Relaxed surfaces of AgRu2O4 (Pnma)

Miller indices refer to the conventional cell with roughly a = 9.3 Å, b = 2.9 Å, c = 11.2 Å. A slab's termination, or an adsorbate's site, needn't be the most stable one. Unless it was free, the lattice is the bulk crystal's, which may come from another functional.

A (100) slab (4 Ag, 16 O and 8 Ru atoms, net moment 2.1 μB), relaxed in r2SCAN with the first 17 atoms held:
28
Lattice="2.9402 0 0 0 11.1694 0 0 0 23.5012" pbc="T T F"
Ag 2.205 9.597 4.912
Ag 0.735 7.577 5.967
O 0.735 3.964 6.671
O 0.735 0.164 7.424
O 2.205 6.343 7.592
Ru 2.205 10 7.635
Ru 2.205 4.276 7.818
O 0.735 8.752 8.302
O 2.205 2.436 8.638
Ru 0.735 6.868 8.971
O 0.735 4.853 9.135
Ru 0.735 1.153 9.192
O 2.205 10.917 9.405
O 2.205 7.176 10.338
Ag 0.735 9.381 10.664
Ag 2.205 3.796 10.82
O 0.735 1.591 11.146
O 0.735 5.401 12.04
Ru 2.205 6.791 12.333
O 2.205 10.461 12.294
Ru 2.205 1.293 12.542
O 0.735 8.038 12.833
O 2.205 3.157 13.25
Ru 0.735 9.893 13.635
Ru 0.735 4.431 13.747
O 0.735 0.742 13.786
O 2.205 5.749 14.049
O 2.205 9.557 14.76

A (100) slab (4 Ag, 16 O and 8 Ru atoms, net moment 2.1 μB), relaxed in r2SCAN with the first 16 atoms held:
28
Lattice="2.9402 0 0 0 11.1694 0 0 0 23.5012" pbc="T T F"
O 2.205 9.483 6.23
O 2.205 5.731 6.952
O 0.735 0.705 7.194
Ru 0.735 4.404 7.214
Ru 0.735 9.844 7.348
O 2.205 3.126 7.712
O 0.735 8 8.219
Ru 2.205 1.27 8.438
Ru 2.205 6.738 8.71
O 2.205 10.437 8.653
O 0.735 5.333 8.923
O 0.735 1.591 9.855
Ag 2.205 3.796 10.181
Ag 0.735 9.381 10.338
O 2.205 7.176 10.664
O 2.205 10.917 11.596
O 0.735 4.856 11.837
Ru 0.735 1.145 11.852
Ru 0.735 6.858 12.033
O 2.205 2.411 12.337
O 0.735 8.741 12.701
Ru 2.205 4.263 13.158
O 2.205 6.327 13.407
Ru 2.205 9.982 13.37
O 0.735 0.147 13.598
O 0.735 3.937 14.299
Ag 0.735 7.571 15.034
Ag 2.205 9.586 16.094

A (100) slab with F added as an adsorbate (8 Ag, 1 F, 32 O and 16 Ru atoms, net moment 3.1 μB), relaxed in r2SCAN with the first 34 atoms held:
57
Lattice="5.8805 0 0 0 11.1694 0 0 0 23.5012" pbc="T T F"
Ag 2.205 9.597 4.912
Ag 5.145 9.597 4.912
Ag 0.735 7.577 5.967
Ag 3.675 7.577 5.967
O 0.735 3.964 6.671
O 3.675 3.964 6.671
O 0.735 0.164 7.424
O 3.675 0.164 7.424
O 2.205 6.343 7.592
O 5.145 6.343 7.592
Ru 2.205 10 7.635
Ru 5.145 10 7.635
Ru 2.205 4.276 7.818
Ru 5.145 4.276 7.818
O 0.735 8.752 8.302
O 3.675 8.752 8.302
O 2.205 2.436 8.638
O 5.145 2.436 8.638
Ru 0.735 6.868 8.971
Ru 3.675 6.868 8.971
O 0.735 4.853 9.135
O 3.675 4.853 9.135
Ru 0.735 1.153 9.192
Ru 3.675 1.153 9.192
O 2.205 10.917 9.405
O 5.145 10.917 9.405
O 2.205 7.176 10.338
O 5.145 7.176 10.338
Ag 0.735 9.381 10.664
Ag 3.675 9.381 10.664
Ag 2.205 3.796 10.82
Ag 5.145 3.796 10.82
O 0.735 1.591 11.146
O 3.675 1.591 11.146
O 0.735 5.34 12.043
O 3.675 5.427 12.057
Ru 2.162 6.775 12.332
Ru 5.188 6.775 12.332
O 2.204 10.465 12.286
O 5.147 10.465 12.286
Ru 2.207 1.296 12.538
Ru 5.143 1.296 12.538
O 3.675 8.008 12.794
O 0.735 8.052 12.848
O 2.2 3.195 13.191
O 5.151 3.195 13.191
Ru 0.735 9.901 13.63
Ru 3.675 9.878 13.624
O 0.735 0.745 13.769
O 3.675 0.735 13.774
Ru 0.735 4.412 13.84
Ru 3.675 4.45 13.765
O 2.191 5.76 14.057
O 5.159 5.76 14.057
O 2.212 9.549 14.745
O 5.139 9.549 14.745
F 0.735 3.77 15.6

A (100) slab (8 Ag, 32 O and 16 Ru atoms, net moment 4.1 μB), relaxed in r2SCAN with the first 34 atoms held:
56
Lattice="5.8805 0 0 0 11.1694 0 0 0 23.5012" pbc="T T F"
Ag 2.205 9.597 4.912
Ag 5.145 9.597 4.912
Ag 0.735 7.577 5.967
Ag 3.675 7.577 5.967
O 0.735 3.964 6.671
O 3.675 3.964 6.671
O 0.735 0.164 7.424
O 3.675 0.164 7.424
O 2.205 6.343 7.592
O 5.145 6.343 7.592
Ru 2.205 10 7.635
Ru 5.145 10 7.635
Ru 2.205 4.276 7.818
Ru 5.145 4.276 7.818
O 0.735 8.752 8.302
O 3.675 8.752 8.302
O 2.205 2.436 8.638
O 5.145 2.436 8.638
Ru 0.735 6.868 8.971
Ru 3.675 6.868 8.971
O 0.735 4.853 9.135
O 3.675 4.853 9.135
Ru 0.735 1.153 9.192
Ru 3.675 1.153 9.192
O 2.205 10.917 9.405
O 5.145 10.917 9.405
O 2.205 7.176 10.338
O 5.145 7.176 10.338
Ag 0.735 9.381 10.664
Ag 3.675 9.381 10.664
Ag 2.205 3.796 10.82
Ag 5.145 3.796 10.82
O 0.735 1.591 11.146
O 3.675 1.591 11.146
O 0.735 5.363 12.036
O 3.675 5.447 12.043
Ru 2.171 6.794 12.336
Ru 5.18 6.794 12.336
O 2.2 10.464 12.295
O 5.15 10.464 12.295
Ru 2.207 1.295 12.54
Ru 5.143 1.295 12.54
O 3.675 8.024 12.798
O 0.735 8.06 12.863
O 2.211 3.161 13.239
O 5.14 3.161 13.239
Ru 0.735 9.907 13.641
Ru 3.675 9.885 13.629
Ru 3.675 4.445 13.733
O 3.675 0.739 13.786
O 0.735 0.755 13.787
Ru 0.735 4.421 13.756
O 2.196 5.75 14.05
O 5.154 5.75 14.05
O 2.213 9.559 14.76
O 5.137 9.559 14.76
